Relaxed structures: amorphous SiO2/HfO2 with an oxide layer of 50% W and 50% Yb

Each slab has the added oxide between SiO2 below and HfO2 above. Learned potentials melted, quenched and relaxed it. DFT then relaxed only its middle, for up to 12 steps.

A slab (Hf24O114Si24W4Yb4), relaxed in r2SCAN:
170
Lattice="10.5 0 0 0 10.5 0 0 0 30" pbc="T T F"
O 4.412 6.795 5.312
O 7.144 5.593 5.413
O 6.762 8.245 5.452
O 9.366 8.758 5.46
O 7.743 0.365 5.646
O 1.712 7.989 5.642
O 1.966 5.513 5.848
Si 6.051 6.814 5.827
O 9.973 4.476 5.895
Si 2.872 6.86 6.033
Si 7.913 9.271 6.041
O 7.751 3.126 6.191
Si 8.308 4.665 6.217
O 5.55 1.588 6.322
Si 0.274 8.526 6.28
Si 7.18 1.645 6.521
Si 0.908 4.649 6.754
O 0.64 10.018 6.771
O 3.124 0.401 6.872
O 1.903 3.441 7.277
Si 4.538 0.977 7.44
O 5.881 6.712 7.439
O 10.245 7.582 7.48
O 8.402 5.485 7.614
O 3.268 7.054 7.61
Si 1.796 0.036 7.742
O 7.734 9.245 7.689
O 4.245 4.676 7.815
O 7.498 1.3 8.099
O 0.429 5.288 8.186
Si 4.544 6.226 8.197
Si 3.195 3.532 8.289
Si 9.655 6.299 8.265
O 5.365 10.351 8.29
O 4.045 2.17 8.398
O 1.057 1.199 8.637
Si 6.973 10.341 8.648
O 2.264 9.379 8.788
O 2.729 4.12 9.735
O 4.969 6.226 9.735
O 9.513 7.149 9.707
O 9.894 10.043 9.796
O 2.315 6.837 9.911
Si 0.23 0.985 10.007
O 9.661 2.216 10.143
Si 2.417 8.463 10.124
O 6.701 9.605 10.127
Si 9.924 8.546 10.523
Si 2.277 5.376 10.655
O 3.877 8.941 10.738
O 1.038 8.576 11.078
Si 5.494 9.045 11.185
O 1.251 1.081 11.253
O 0.891 4.919 11.301
Si 5.032 6.104 11.333
Si 8.918 2.662 11.523
O 8.733 4.29 11.726
O 5.728 7.504 11.742
O 7.805 1.555 11.818
O 3.473 5.672 11.792
O 9.002 8.699 11.835
O 5.718 4.809 12.053
O 3.167 2.783 12.49
O 5.775 9.992 12.453
O 10.005 2.621 12.758
W 10.274 4.728 12.887
O 10.209 6.491 12.875
Hf 8.292 10.403 12.858
Hf 1.342 1.825 13.094
O 10.2 0.128 13.225
W 4.468 3.841 13.179
Yb 0.038 8.455 13.631
O 1.231 3.925 13.65
O 5.438 2.576 13.973
O 2.896 0.49 14.096
Yb 5.158 0.442 14.203
O 7.306 0.448 14.48
O 3.882 4.793 14.48
O 8.569 8.787 14.457
O 9.566 4.814 14.792
O 0.53 6.991 15.191
O 1.028 1.598 15.272
O 1.1 9.446 15.33
Si 2.011 0.275 15.464
O 5.638 9.492 15.71
Si 10.32 5.731 15.889
W 7.446 9.376 15.857
O 1.038 4.693 16.535
O 7.6 7.868 16.843
O 2.786 0.219 16.861
Yb 0.217 2.612 16.914
O 8.201 0.032 16.994
O 2.668 6.811 17.005
Yb 0.84 8.191 16.993
O 8.724 3.274 17.282
O 3.417 3.957 17.323
Si 2.417 5.246 17.3
O 9.777 6.448 17.258
O 10.409 1.171 18.353
O 4.585 1.677 18.437
O 9.829 8.903 18.495
Si 3.644 3.008 18.642
O 4.811 5.952 18.62
Hf 8.413 7.321 18.738
O 4.481 8.936 18.744
O 7.188 1.957 18.794
O 2.206 2.205 18.837
O 7.483 5.32 18.835
O 1.941 8.821 18.767
Hf 3.243 0.061 18.882
O 2.086 5.449 18.902
W 8.295 3.591 19.015
Hf 8.591 0.277 19.102
Hf 3.411 7.24 19.15
O 7.383 9.056 19.078
O 9.952 4.44 19.204
O 4.465 3.613 19.943
O 9.18 2.351 20.152
Hf 5.826 5.54 20.221
O 9.909 7.042 20.165
Hf 0.663 1.793 20.257
Hf 5.787 1.856 20.272
Hf 0.504 8.841 20.261
Hf 5.819 8.97 20.339
Hf 0.725 5.442 20.356
O 4.604 0.208 20.475
O 1.919 0.142 20.589
O 7.146 7.127 20.636
O 9.889 10.465 20.615
O 6.985 3.697 20.691
O 4.635 7.248 20.748
O 7.121 0.284 20.783
O 1.915 7.178 20.77
O 1.486 3.616 20.864
O 0.676 1.911 22.401
O 5.922 1.912 22.425
O 0.674 5.41 22.401
O 5.921 5.411 22.424
O 0.674 8.91 22.401
O 5.921 8.911 22.425
O 3.204 1.904 22.61
O 8.449 1.913 22.609
O 3.203 5.406 22.608
O 8.448 5.411 22.609
O 3.203 8.906 22.611
O 8.446 8.912 22.611
Hf 2.089 0.155 22.889
Hf 7.333 0.162 22.906
Hf 2.089 3.655 22.886
Hf 7.333 3.661 22.907
Hf 2.088 7.156 22.886
Hf 7.333 7.16 22.907
Hf 4.669 1.905 24.008
Hf 9.926 1.91 23.989
Hf 4.668 5.405 24.006
Hf 9.926 5.409 23.989
Hf 4.669 8.905 24.008
Hf 9.925 8.91 23.989
O 0.716 0.16 24.357
O 3.521 0.155 24.429
O 5.964 0.159 24.381
O 8.778 0.163 24.424
O 0.719 3.657 24.357
O 3.521 3.655 24.424
O 5.964 3.659 24.382
O 8.779 3.662 24.425
O 0.718 7.161 24.356
O 3.521 7.155 24.424
O 5.964 7.157 24.381
O 8.779 7.16 24.423

A slab (Hf24O114Si24W4Yb4), relaxed in r2SCAN:
170
Lattice="10.5 0 0 0 10.5 0 0 0 30" pbc="T T F"
O 4.008 6.889 5.247
O 0.987 2.714 5.385
O 1.86 5.415 5.373
O 1.375 8.033 5.431
O 0.278 0.039 5.578
O 5.607 4.732 5.617
O 6.736 7.254 5.632
Si 2.464 6.873 5.844
O 9.162 8.438 5.785
Si 5.41 6.345 5.941
O 5.872 1.86 5.968
Si 0.933 4.253 6.007
O 9.908 4.815 6.112
Si 0.179 8.973 6.084
Si 1.073 1.298 6.237
O 6.916 9.828 6.231
Si 6.163 3.413 6.435
Si 7.649 8.38 6.423
O 2.594 0.757 6.458
O 7.766 3.491 6.453
Si 6.219 0.589 6.965
Si 8.824 4.387 7.253
O 1.383 4.031 7.536
O 5.21 6.527 7.54
O 2.664 7.051 7.464
O 4.829 0.07 7.661
O 0.377 8.959 7.683
O 0.527 1.597 7.767
Si 3.307 0.58 7.913
O 5.564 3.476 7.935
O 8.032 5.595 7.933
O 7.77 8.082 8.033
O 7.292 1.156 8.077
Si 3.836 6.4 8.391
O 3.392 2.081 8.535
Si 0.557 3.048 8.515
O 9.531 3.603 8.493
O 3.46 4.846 8.514
Si 4.21 3.451 8.799
O 2.446 10.055 8.875
Si 8.091 6.817 8.999
Si 8.526 1.05 9.11
Si 0.783 9.674 9.091
O 9.665 10.487 9.118
O 9.584 6.68 9.633
O 3.526 6.992 9.86
O 0.777 2.694 10.06
O 7.018 6.838 10.186
O 8.607 2.068 10.309
O 4.764 3.541 10.299
O 0.743 9.161 10.583
Si 9.937 2.814 11.049
O 9.663 4.377 11.114
Si 9.97 5.975 11.077
O 1.088 6.179 11.178
Si 2.734 6.55 11.271
Si 4.843 4.252 11.783
O 3.553 5.285 11.823
Si 7.112 6.51 11.814
O 6.237 5.132 11.937
O 8.761 6.457 12.081
O 2.776 7.855 12.19
O 10.191 2.011 12.371
Hf 1.49 9.279 12.491
O 2.34 0.417 12.748
O 6.502 7.691 12.689
O 4.659 3.079 12.818
Yb 3.101 2.064 13.812
O 0.2 8.418 13.8
Si 10.123 2.172 14.016
O 9.079 3.474 14.164
Si 6.251 8.435 14.153
O 4.661 8.89 14.177
O 7.116 9.75 14.348
O 1.072 2.652 14.433
O 9.593 0.864 14.665
O 3.083 4.109 14.821
O 6.377 4.273 14.991
O 2.187 9.33 15.171
O 6.433 7.245 15.274
Si 3.682 8.628 15.436
W 7.971 3.887 15.591
O 3.526 7.078 15.696
W 0.222 8.537 15.668
O 3.192 1.733 15.891
Yb 4.669 5.412 15.852
Yb 8.106 0.081 15.97
O 8.94 8.443 15.968
W 2.157 3.462 16.308
O 7.984 2.322 16.436
O 8.56 5.323 16.445
O 0.608 4.373 16.641
O 0.686 7.083 16.56
O 4.081 9.586 16.697
O 0.392 9.999 16.738
Hf 2.331 0.193 17.05
Hf 7.324 7.426 17.159
O 6.828 9.326 17.226
O 3.277 4.414 17.325
O 5.865 5.957 17.538
O 1.38 2.033 17.552
O 5.798 2.792 17.648
Hf 0.06 5.811 18.251
O 8.86 7.035 18.512
O 3.931 1.101 18.685
O 9.23 1.086 18.749
Yb 5.011 9.449 18.681
O 9.266 4.17 18.822
O 2.328 9.774 18.784
O 3.885 7.599 18.962
Hf 0.042 2.581 19.079
W 5.308 2.267 19.219
O 1.258 4.412 19.287
O 6.466 7.849 19.292
O 4.546 4.086 19.447
Hf 5.128 6.133 19.398
O 1.033 7.001 19.408
O 6.296 0.532 19.513
Hf 8.11 0.792 20.332
O 6.833 2.729 20.307
O 1.519 2.178 20.376
Hf 8.126 7.504 20.384
Hf 2.428 7.946 20.384
Hf 2.595 0.435 20.506
Hf 2.781 3.966 20.494
Hf 8.156 4.261 20.514
O 6.788 5.709 20.499
O 8.713 9.402 20.774
O 4.006 2.277 20.948
O 9.328 2.478 20.907
O 3.592 5.904 20.895
O 4.064 9.49 20.871
O 9.306 5.92 20.963
O 1.386 9.493 21.056
O 2.787 0.651 22.569
O 8.038 0.654 22.558
O 2.787 4.15 22.569
O 8.041 4.156 22.555
O 2.783 7.658 22.57
O 8.037 7.665 22.555
O 0.069 0.655 22.76
O 5.315 0.652 22.763
O 0.07 4.152 22.757
O 5.315 4.155 22.755
O 0.067 7.657 22.762
O 5.313 7.655 22.756
Hf 4.202 2.403 23.049
Hf 9.455 2.403 23.04
Hf 4.201 5.904 23.05
Hf 9.456 5.904 23.038
Hf 9.453 9.407 23.043
Hf 4.199 9.404 23.052
Hf 6.793 0.653 24.145
Hf 6.792 4.155 24.14
Hf 6.79 7.655 24.141
Hf 1.539 0.652 24.155
Hf 1.538 4.15 24.153
Hf 1.537 7.654 24.156
O 2.835 2.4 24.525
O 8.086 2.406 24.511
O 2.836 5.902 24.525
O 8.088 5.907 24.508
O 2.835 9.403 24.53
O 8.086 9.407 24.518
O 0.391 2.404 24.576
O 5.646 2.408 24.571
O 0.394 5.901 24.571
O 5.647 5.906 24.569
O 0.391 9.405 24.576
O 5.645 9.402 24.574

A slab (Hf24O114Si24W4Yb4), relaxed in r2SCAN:
170
Lattice="10.5 0 0 0 10.5 0 0 0 30" pbc="T T F"
O 7.545 0.778 5.231
O 10.329 0.141 5.347
O 1.851 8.677 5.458
O 4.796 1.503 5.574
O 2.276 0.732 5.724
O 6.737 3.185 5.742
O 2.401 5.958 5.676
Si 8.825 0.057 5.959
Si 6.364 1.635 5.987
O 4.416 7.71 5.96
O 8.548 8.969 5.954
Si 2.773 7.508 6.112
Si 1.202 10.078 6.052
O 2.776 3.269 6.234
O 6.147 5.694 6.154
Si 3.366 1.736 6.341
Si 2.027 4.667 6.644
O 0.393 4.509 6.69
Si 6.69 4.343 6.855
O 9.346 6.672 6.895
Si 5.548 6.995 6.916
Si 8.456 7.984 7.22
O 8.212 4.478 7.398
O 6.854 7.806 7.428
O 8.913 0.657 7.491
Si 9.656 5.201 7.506
O 6.475 1.238 7.57
O 0.888 9.844 7.642
O 2.497 7.604 7.711
O 3.584 1.217 7.857
O 5.593 3.934 7.997
O 2.55 5.073 8.132
O 4.798 6.534 8.276
O 9.142 8.653 8.524
Si 7.773 1.135 8.553
Si 3.217 6.475 8.622
Si 0.05 9.358 8.944
O 10.115 5.268 9.053
O 8.278 2.513 9.229
Si 3.948 1.071 9.411
Si 5.317 3.712 9.593
O 7.411 0.186 9.82
O 5.149 2.098 9.803
O 0.819 8.282 9.878
O 10.232 0.055 10.021
O 4.442 10.114 9.986
O 3.04 6.837 10.148
O 2.588 1.412 10.24
O 3.959 4.262 10.262
O 6.673 4.316 10.258
Si 7.885 3.314 10.606
Si 10.406 4.974 10.621
O 1.382 4.382 10.904
O 9.228 3.996 11.166
Si 7.305 0.622 11.386
O 10.258 6.384 11.407
Si 0.545 7.777 11.399
Si 2.904 4.255 11.524
O 7.269 2.203 11.611
Si 4.615 9.776 11.591
Si 3.257 7.091 11.725
Si 10.181 10.467 11.65
Si 2.44 1.342 11.869
O 4.434 8.198 11.911
O 6.153 10.179 12.056
O 8.664 0.22 12.194
O 0.902 0.869 12.193
O 1.905 7.796 12.244
O 10.137 8.898 12.155
O 3.539 0.23 12.36
O 2.858 2.844 12.387
O 3.306 5.608 12.361
O 5.66 4.335 12.887
O 7.134 6.938 13.195
Yb 8.169 8.743 13.772
W 6.207 5.57 14.006
O 1.182 5.679 14.587
O 9.515 7.393 14.764
O 6.211 8.985 14.798
O 2.058 1.142 14.871
O 4.835 6.171 15.017
O 8.841 10.013 15.231
O 1.761 8.283 15.338
O 7.048 4.761 15.368
O 4.077 3.467 15.459
W 0.566 6.95 15.565
W 2.668 2.484 15.884
W 5.788 8.878 16.524
O 1.389 3.493 16.646
O 4.017 9.202 16.708
Yb 1.897 9.972 16.685
Yb 5.339 4.808 16.804
O 6.582 7.298 17.026
Hf 9.098 10.1 17.101
O 0.153 0.881 17.227
O 3.273 1.416 17.224
O 6.88 10.146 17.168
O 0.397 6.168 17.298
O 0.108 8.738 17.273
O 6.211 3.046 17.622
O 3.288 5.499 17.938
Yb 1.431 4.635 18.458
O 8.568 8.693 18.726
O 8.679 6.089 18.844
O 8.626 0.874 18.873
O 5.643 5.72 18.885
Hf 10.293 7.445 18.92
O 5.277 8.325 18.906
O 1.914 0.042 18.981
O 5.254 0.505 19.022
Hf 0.202 1.664 19.088
Hf 6.739 1.934 19.054
O 9.965 3.521 19.208
Hf 7.049 7.243 19.195
O 1.867 7.688 19.201
Hf 3.495 1.524 19.3
O 1.917 2.736 19.324
Hf 3.758 6.949 19.267
O 4.773 2.901 19.911
O 7.299 3.468 20.256
Hf 8.914 4.781 20.378
O 10.412 8.745 20.509
Hf 5.327 9.678 20.542
Hf 8.687 9.948 20.492
Hf 5.528 4.577 20.555
O 0.041 5.955 20.601
Hf 1.883 9.352 20.587
O 7.083 8.622 20.724
O 3.668 8.477 20.802
O 10.437 0.777 20.874
O 3.843 5.783 20.854
O 7.136 5.965 20.943
O 3.515 0.498 20.998
O 7.022 0.66 20.951
O 1.837 4.728 22.593
O 5.338 4.727 22.59
O 8.84 4.729 22.588
O 1.83 9.979 22.586
O 5.339 9.977 22.586
O 8.849 9.979 22.586
O 1.837 2.006 22.78
O 5.338 2.003 22.781
O 8.84 2.006 22.777
O 1.835 7.253 22.782
O 5.336 7.252 22.782
O 8.837 7.255 22.777
Hf 0.088 0.887 23.071
Hf 3.585 0.892 23.069
Hf 7.09 0.89 23.067
Hf 0.085 6.136 23.073
Hf 3.584 6.138 23.075
Hf 7.088 6.139 23.072
Hf 1.837 3.472 24.175
Hf 5.338 3.474 24.172
Hf 8.84 3.473 24.171
Hf 1.834 8.726 24.17
Hf 5.337 8.725 24.169
Hf 8.839 8.725 24.168
O 0.083 4.765 24.547
O 3.587 4.768 24.548
O 7.089 4.767 24.543
O 0.088 10.016 24.548
O 3.583 10.018 24.537
O 7.09 10.017 24.537
O 0.087 2.322 24.598
O 3.587 2.326 24.596
O 7.089 2.325 24.595
O 0.084 7.573 24.598
O 3.586 7.578 24.598
O 7.088 7.577 24.596

A slab (Hf24O114Si24W4Yb4), relaxed in r2SCAN:
170
Lattice="10.5 0 0 0 10.5 0 0 0 30" pbc="T T F"
O 3.939 5.173 5.311
O 6.318 6.711 5.288
O 1.421 1.264 5.542
O 8.316 8.392 5.466
O 9.181 1.003 5.608
O 1.202 4.577 5.606
O 3.978 0.631 5.743
O 0.269 9.429 5.743
O 8.992 4.563 5.804
O 10.44 6.802 5.814
O 5.67 9.144 5.775
O 6.534 1.057 5.967
Si 5.37 5.598 5.98
Si 6.825 8.054 6.049
Si 0.126 0.5 6.125
O 6.305 4.277 6.136
Si 2.709 4.539 6.199
Si 9.786 8.22 6.173
Si 10.389 5.257 6.287
Si 5.329 0.082 6.417
Si 2.78 1.459 6.411
O 3.137 3.019 6.496
Si 7.97 1.132 6.689
Si 7.769 4.099 6.794
O 8.038 2.604 7.325
O 4.993 6.322 7.38
O 2.613 5.385 7.583
O 0.086 0.824 7.738
O 7.034 8.044 7.678
O 9.595 8.329 7.788
O 8.042 10.459 7.801
O 2.591 0.856 7.912
O 10.423 5.112 7.921
O 5.168 0.045 8.04
O 7.86 4.992 8.144
Si 3.793 6.082 8.423
Si 8.206 8.943 8.367
Si 1.27 0.757 8.839
Si 9.235 4.966 9.014
O 3.399 7.458 9.13
O 4.321 4.99 9.463
Si 5.105 0.266 9.663
O 1.334 9.888 9.684
O 9.596 3.619 9.813
O 6.434 1.254 9.989
O 0.944 1.874 9.975
O 8.194 8.899 9.967
O 9.196 6.088 10.152
O 4.745 9.313 10.362
O 4.223 1.39 10.611
O 6.656 5.887 10.561
Si 3.793 7.979 10.622
Si 5.168 5.339 10.78
Si 10.427 2.743 10.87
Si 5.596 2.225 11.075
Si 8.077 5.961 11.324
Si 1.288 9.44 11.255
O 5.256 3.804 11.352
O 4.45 6.685 11.415
O 2.401 8.256 11.392
Si 8.633 8.826 11.554
O 10.268 9.041 11.643
O 9.23 2.102 11.776
O 0.883 3.432 12.052
O 8.125 4.53 12.097
O 1.911 0.108 12.191
O 8.294 7.315 12.155
O 6.656 2.122 12.376
O 7.747 9.829 12.4
Si 8.101 2.981 12.585
O 4.537 0.01 13.333
Si 2.939 0.129 13.486
Yb 6.585 0.26 13.797
O 2.729 1.789 13.845
W 1.552 3.172 13.795
O 8.321 2.972 14.138
O 2.473 4.539 14.232
O 10.167 5.467 14.202
O 2.323 9.627 14.564
O 8.661 0.219 14.887
O 0.435 2.748 15.131
O 6.28 1.982 15.461
O 6.612 9.387 15.592
O 8.715 7.473 15.748
W 9.92 6.071 15.798
Yb 8.964 2.428 15.95
W 8.574 9.494 16.23
O 0.939 6.828 16.289
Yb 1.996 8.876 16.444
O 10.333 9.313 16.478
O 9.392 4.587 16.84
O 3.505 10.454 16.871
O 4.466 3.654 17.003
Hf 5.12 9.368 16.959
W 5.811 2.486 17.105
O 3.85 7.821 17.113
O 8.629 0.686 17.272
O 5.698 0.753 17.739
O 7.413 3.182 17.728
O 7.808 8.872 17.961
O 2.208 9.181 18.813
O 2.292 2.559 18.87
O 2.349 5.849 18.928
Yb 3.466 0.705 18.951
O 9.883 2.449 18.977
Hf 8.889 4.365 19.02
O 7.634 5.991 19.011
O 10.121 6.061 18.956
O 4.932 9.192 18.988
O 4.917 2.571 19.107
O 4.862 5.863 19.071
Hf 8.994 0.644 19.245
Hf 3.528 7.526 19.184
O 9.996 9.425 19.204
Hf 3.513 4.177 19.259
Hf 8.83 7.647 19.314
O 7.268 0.662 20.21
O 7.367 3.944 20.384
Hf 0.959 2.448 20.452
Hf 0.984 5.911 20.505
Hf 6.205 5.895 20.475
Hf 1.044 9.362 20.516
O 2 0.654 20.573
Hf 6.122 2.407 20.627
O 7.347 7.888 20.621
Hf 6.051 9.434 20.594
O 2.119 4.161 20.79
O 10.056 4.247 20.84
O 2.128 7.62 20.764
O 4.835 0.638 20.981
O 10.036 0.778 21.002
O 4.846 4.182 21.007
O 10.073 7.629 20.994
O 4.832 7.656 20.971
O 0.715 2.421 22.625
O 5.965 2.422 22.627
O 0.716 5.931 22.622
O 5.966 5.927 22.626
O 0.717 9.428 22.624
O 5.966 9.428 22.626
O 3.438 2.431 22.82
O 8.687 2.432 22.82
O 3.438 5.931 22.821
O 8.687 5.931 22.819
O 3.438 9.43 22.819
O 8.689 9.429 22.82
Hf 4.554 0.68 23.109
Hf 9.804 0.681 23.107
Hf 4.552 4.181 23.113
Hf 9.801 4.182 23.109
Hf 4.553 7.682 23.11
Hf 9.804 7.681 23.107
Hf 1.967 2.428 24.209
Hf 7.218 2.428 24.211
Hf 1.967 5.93 24.209
Hf 7.218 5.93 24.211
Hf 1.967 9.429 24.209
Hf 7.219 9.429 24.21
O 0.674 0.68 24.581
O 3.115 0.68 24.633
O 5.925 0.681 24.582
O 8.366 0.679 24.633
O 0.675 4.182 24.578
O 3.115 4.18 24.637
O 5.925 4.18 24.584
O 8.366 4.181 24.636
O 0.674 7.682 24.581
O 3.115 7.68 24.634
O 5.925 7.684 24.582
O 8.367 7.678 24.635

A slab (Hf24O114Si24W4Yb4), relaxed in r2SCAN:
170
Lattice="10.5 0 0 0 10.5 0 0 0 30" pbc="T T F"
O 1.486 5.811 5.2
O 1.448 0.438 5.494
O 2.027 2.975 5.456
O 0.643 8.482 5.556
O 9.312 0.175 5.874
O 3.98 1.221 5.871
Si 1.259 4.335 5.913
O 6.756 0.891 6.037
O 10.128 4.132 5.953
Si 1.515 7.2 6.109
O 5.111 9.277 6.117
Si 0.287 9.986 6.116
Si 2.407 1.551 6.189
O 3.102 7.544 6.323
Si 5.26 0.381 6.442
Si 8.188 0.898 6.849
Si 4.492 8.036 7.001
O 7.865 5.227 7.129
O 8.543 2.497 7.175
Si 9.067 4.085 7.208
O 5.612 6.841 7.196
O 1.867 4.511 7.416
O 0.76 6.857 7.515
O 0.387 9.993 7.739
O 2.063 1.444 7.82
O 5.217 0.581 8.042
Si 6.961 6.324 7.995
O 8.077 10.421 8.194
Si 0.943 5.465 8.336
O 7.754 7.709 8.428
O 10.018 4.666 8.459
O 4.125 8.691 8.457
Si 0.948 0.635 8.74
Si 7.703 9.161 9.157
Si 4.861 9.972 9.151
O 10.386 1.742 9.322
O 6.718 5.481 9.373
O 1.534 5.526 9.843
O 6.237 9.387 9.761
O 1.602 10.293 9.938
O 8.454 3.592 10.302
O 4.169 0.252 10.351
Si 7.792 5.06 10.519
O 0.47 7.974 10.5
O 8.633 8.967 10.466
Si 9.771 2.619 10.583
O 8.915 6.234 10.608
Si 9.465 7.706 11.024
Si 1.537 9.073 10.985
O 0.428 3.563 11.203
O 2.94 8.323 11.241
Si 1.55 4.757 11.299
O 9.274 1.48 11.629
O 2.973 4.255 11.782
Si 4.328 0.624 11.913
O 6.902 5.075 11.913
O 2.799 1.323 12.201
O 5.074 7.088 12.204
O 5.282 1.782 12.392
O 1.111 9.768 12.419
O 1.071 5.811 12.524
Si 3.932 8.193 12.534
O 9.547 7.665 12.64
O 4.594 9.7 12.717
Si 1.657 0.618 13.128
Si 9.194 1.433 13.259
Yb 4.003 3.222 13.304
W 6.149 5.963 13.363
Si 10.416 6.566 13.451
O 0.374 1.531 13.625
O 8.626 2.883 13.706
O 7.045 7.425 13.794
O 8.413 0.214 13.917
O 3.191 7.78 13.901
O 4.528 5.297 13.997
O 9.47 5.385 13.974
O 2.499 0.389 14.479
O 2.334 3.649 14.612
Si 8.601 4.189 14.644
O 7.076 4.804 14.567
O 0.82 7.279 14.575
Hf 2.431 5.796 14.753
Yb 6.997 9.346 14.84
O 5.075 2.719 15.363
Yb 1.984 9.025 15.516
Hf 1.5 2.07 15.728
O 5.471 0.035 15.818
O 0.597 0.318 16.057
O 9.215 3.745 16.073
O 0.896 5.326 16.092
O 3.172 6.602 16.284
O 6.12 7.536 16.279
O 8.052 9.189 16.546
W 5.164 1.549 16.686
O 3.163 1.703 16.754
O 3.3 9.179 17.194
O 8.944 6.171 17.329
O 6.82 1.964 17.392
O 1.105 3.002 17.422
W 10.224 4.911 17.386
Hf 4.54 7.486 17.433
O 0.912 8.614 17.418
Yb 9.703 10.058 17.385
Hf 7.421 7.726 17.925
O 4.548 1.375 18.622
O 5.813 8.806 18.574
Hf 2.692 2.498 18.699
O 3.687 4.112 18.689
O 9.165 8.457 18.662
O 9.569 1.073 18.831
O 9.319 3.861 18.789
O 5.561 6.276 18.772
W 2.075 8.946 18.808
O 0.757 5.371 18.863
Hf 7.91 2.363 19.101
O 3.436 7.808 19.28
O 1.828 0.239 19.355
O 6.697 3.716 19.788
O 0.939 8.222 19.974
O 7.08 0.892 20.1
Hf 4.992 4.55 20.114
O 1.333 2.748 20.219
O 7.384 7.588 20.193
Hf 10.474 4.337 20.443
Hf 5.394 7.851 20.409
Hf 5.238 0.949 20.521
Hf 0.13 1.041 20.512
Hf 9.367 7.973 20.52
O 4.236 2.689 20.934
O 9.369 2.623 20.984
O 9.575 6.038 21.02
O 4.487 9.662 20.972
O 4.409 6.202 21.079
O 9.557 9.877 21.07
O 5.502 0.944 22.648
O 0.249 0.953 22.637
O 5.506 4.446 22.646
O 0.251 4.45 22.64
O 0.253 7.947 22.641
O 5.506 7.938 22.651
O 2.975 0.939 22.832
O 8.222 0.954 22.84
O 2.976 4.438 22.834
O 8.224 4.455 22.845
O 2.98 7.937 22.839
O 8.224 7.95 22.843
Hf 4.092 2.69 23.126
Hf 9.337 2.703 23.125
Hf 4.094 6.186 23.129
Hf 9.339 6.202 23.129
Hf 4.092 9.69 23.131
Hf 9.337 9.702 23.123
Hf 1.502 0.941 24.22
Hf 6.753 0.948 24.234
Hf 1.503 4.439 24.224
Hf 6.753 4.448 24.236
Hf 1.504 7.939 24.225
Hf 6.755 7.946 24.238
O 0.21 2.698 24.596
O 2.651 2.687 24.647
O 5.459 2.698 24.603
O 0.207 6.197 24.602
O 2.648 6.186 24.648
O 5.456 6.19 24.611
O 0.206 9.702 24.595
O 2.647 9.688 24.648
O 5.456 9.695 24.61
O 7.902 2.7 24.656
O 7.901 6.202 24.662
O 7.899 9.7 24.653
